Relaxed structures: Ag2ZnGeSe4

In Ag2ZnGeSe4, one Ge atom in 5 was replaced by B, Ga or Sn. All runs used one cell of 40 atoms, in which the atoms and the lattice relaxed.

B substituting for Ge in Ag2ZnGeSe4 (I-4), 1 in 5, relaxed in r2SCAN:
{"group": "I-4", "cell": {"a": 13.32, "c": 10.881}, "sites": [["Ag", "2b", 0, 0, 0.5], ["Ag", "2c", 0, 0.5, 0.25], ["Ag", "8g", 0.1005, 0.7076, 0.0094], ["Ag", "8g", 0.1038, 0.195, 0.7646], ["B", "2a", 0, 0, 0], ["Ge", "8g", 0.0968, 0.7011, 0.498], ["Se", "8g", 0.0317, 0.8755, 0.1092], ["Se", "8g", 0.044, 0.3345, 0.3702], ["Se", "8g", 0.0564, 0.8395, 0.6275], ["Se", "8g", 0.0577, 0.3619, 0.8811], ["Se", "8g", 0.2392, 0.7421, 0.3754], ["Zn", "2d", 0, 0.5, 0.75], ["Zn", "8g", 0.0989, 0.1925, 0.2403]]}

B substituting for Ge in Ag2ZnGeSe4 (I-4), 1 in 5, relaxed in PBEsol:
{"group": "I-4", "cell": {"a": 13.085, "c": 10.968}, "sites": [["Ag", "2b", 0, 0, 0.5], ["Ag", "2c", 0, 0.5, 0.25], ["Ag", "8g", 0.1018, 0.7082, 0.0071], ["Ag", "8g", 0.103, 0.1955, 0.7651], ["B", "2a", 0, 0, 0], ["Ge", "8g", 0.0962, 0.7011, 0.4975], ["Se", "8g", 0.0333, 0.8743, 0.1084], ["Se", "8g", 0.0472, 0.3368, 0.3698], ["Se", "8g", 0.0541, 0.8418, 0.6279], ["Se", "8g", 0.0554, 0.36, 0.8811], ["Se", "8g", 0.2404, 0.7444, 0.3734], ["Zn", "2d", 0, 0.5, 0.75], ["Zn", "8g", 0.0985, 0.1925, 0.2406]]}

Ga substituting for Ge in Ag2ZnGeSe4 (I-4), 1 in 5, relaxed in r2SCAN:
{"group": "I-4", "cell": {"a": 13.403, "c": 11.023}, "sites": [["Ag", "2b", 0, 0, 0.5], ["Ag", "2c", 0, 0.5, 0.25], ["Ag", "8g", 0.098, 0.7033, 0.0011], ["Ag", "8g", 0.1011, 0.1991, 0.7472], ["Ga", "2a", 0, 0, 0], ["Ge", "8g", 0.1005, 0.6998, 0.5011], ["Se", "8g", 0.0397, 0.8585, 0.1264], ["Se", "8g", 0.0412, 0.3405, 0.3799], ["Se", "8g", 0.0593, 0.3602, 0.8743], ["Se", "8g", 0.0628, 0.8406, 0.6248], ["Se", "8g", 0.2369, 0.2588, 0.1233], ["Zn", "2d", 0, 0.5, 0.75], ["Zn", "8g", 0.0963, 0.2019, 0.2498]]}

Ga substituting for Ge in Ag2ZnGeSe4 (I-4), 1 in 5, relaxed in PBEsol:
{"group": "I-4", "cell": {"a": 13.166, "c": 11.129}, "sites": [["Ag", "2b", 0, 0, 0.5], ["Ag", "2c", 0, 0.5, 0.25], ["Ag", "8g", 0.0983, 0.7023, 0.0005], ["Ag", "8g", 0.1007, 0.199, 0.7476], ["Ga", "2a", 0, 0, 0], ["Ge", "8g", 0.1009, 0.6999, 0.5006], ["Se", "8g", 0.0417, 0.8567, 0.1261], ["Se", "8g", 0.0431, 0.3423, 0.3785], ["Se", "8g", 0.0573, 0.3581, 0.8738], ["Se", "8g", 0.0604, 0.8429, 0.625], ["Se", "8g", 0.2393, 0.2561, 0.1243], ["Zn", "2d", 0, 0.5, 0.75], ["Zn", "8g", 0.0963, 0.2015, 0.2498]]}

Sn substituting for Ge in Ag2ZnGeSe4 (I-4), 1 in 5, relaxed in r2SCAN:
{"group": "I-4", "cell": {"a": 13.457, "c": 11.1}, "sites": [["Ag", "2b", 0, 0, 0.5], ["Ag", "2c", 0, 0.5, 0.25], ["Ag", "8g", 0.0981, 0.6989, 0.9974], ["Ag", "8g", 0.0993, 0.2028, 0.74], ["Ge", "8g", 0.1019, 0.6989, 0.5012], ["Se", "8g", 0.0393, 0.3412, 0.3806], ["Se", "8g", 0.0431, 0.8518, 0.1339], ["Se", "8g", 0.06, 0.3606, 0.8728], ["Se", "8g", 0.0644, 0.8406, 0.6223], ["Se", "8g", 0.2351, 0.2579, 0.1226], ["Sn", "2a", 0, 0, 0], ["Zn", "2d", 0, 0.5, 0.75], ["Zn", "8g", 0.0985, 0.2039, 0.2544]]}

Sn substituting for Ge in Ag2ZnGeSe4 (I-4), 1 in 5, relaxed in PBEsol:
{"group": "I-4", "cell": {"a": 13.233, "c": 11.168}, "sites": [["Ag", "2b", 0, 0, 0.5], ["Ag", "2c", 0, 0.5, 0.25], ["Ag", "8g", 0.0978, 0.6985, 0.9979], ["Ag", "8g", 0.0997, 0.2026, 0.741], ["Ge", "8g", 0.1019, 0.6991, 0.501], ["Se", "8g", 0.0412, 0.343, 0.3794], ["Se", "8g", 0.0451, 0.8496, 0.1342], ["Se", "8g", 0.0581, 0.3585, 0.8724], ["Se", "8g", 0.0617, 0.8427, 0.623], ["Se", "8g", 0.2376, 0.2553, 0.1228], ["Sn", "2a", 0, 0, 0], ["Zn", "2d", 0, 0.5, 0.75], ["Zn", "8g", 0.0989, 0.2035, 0.2541]]}
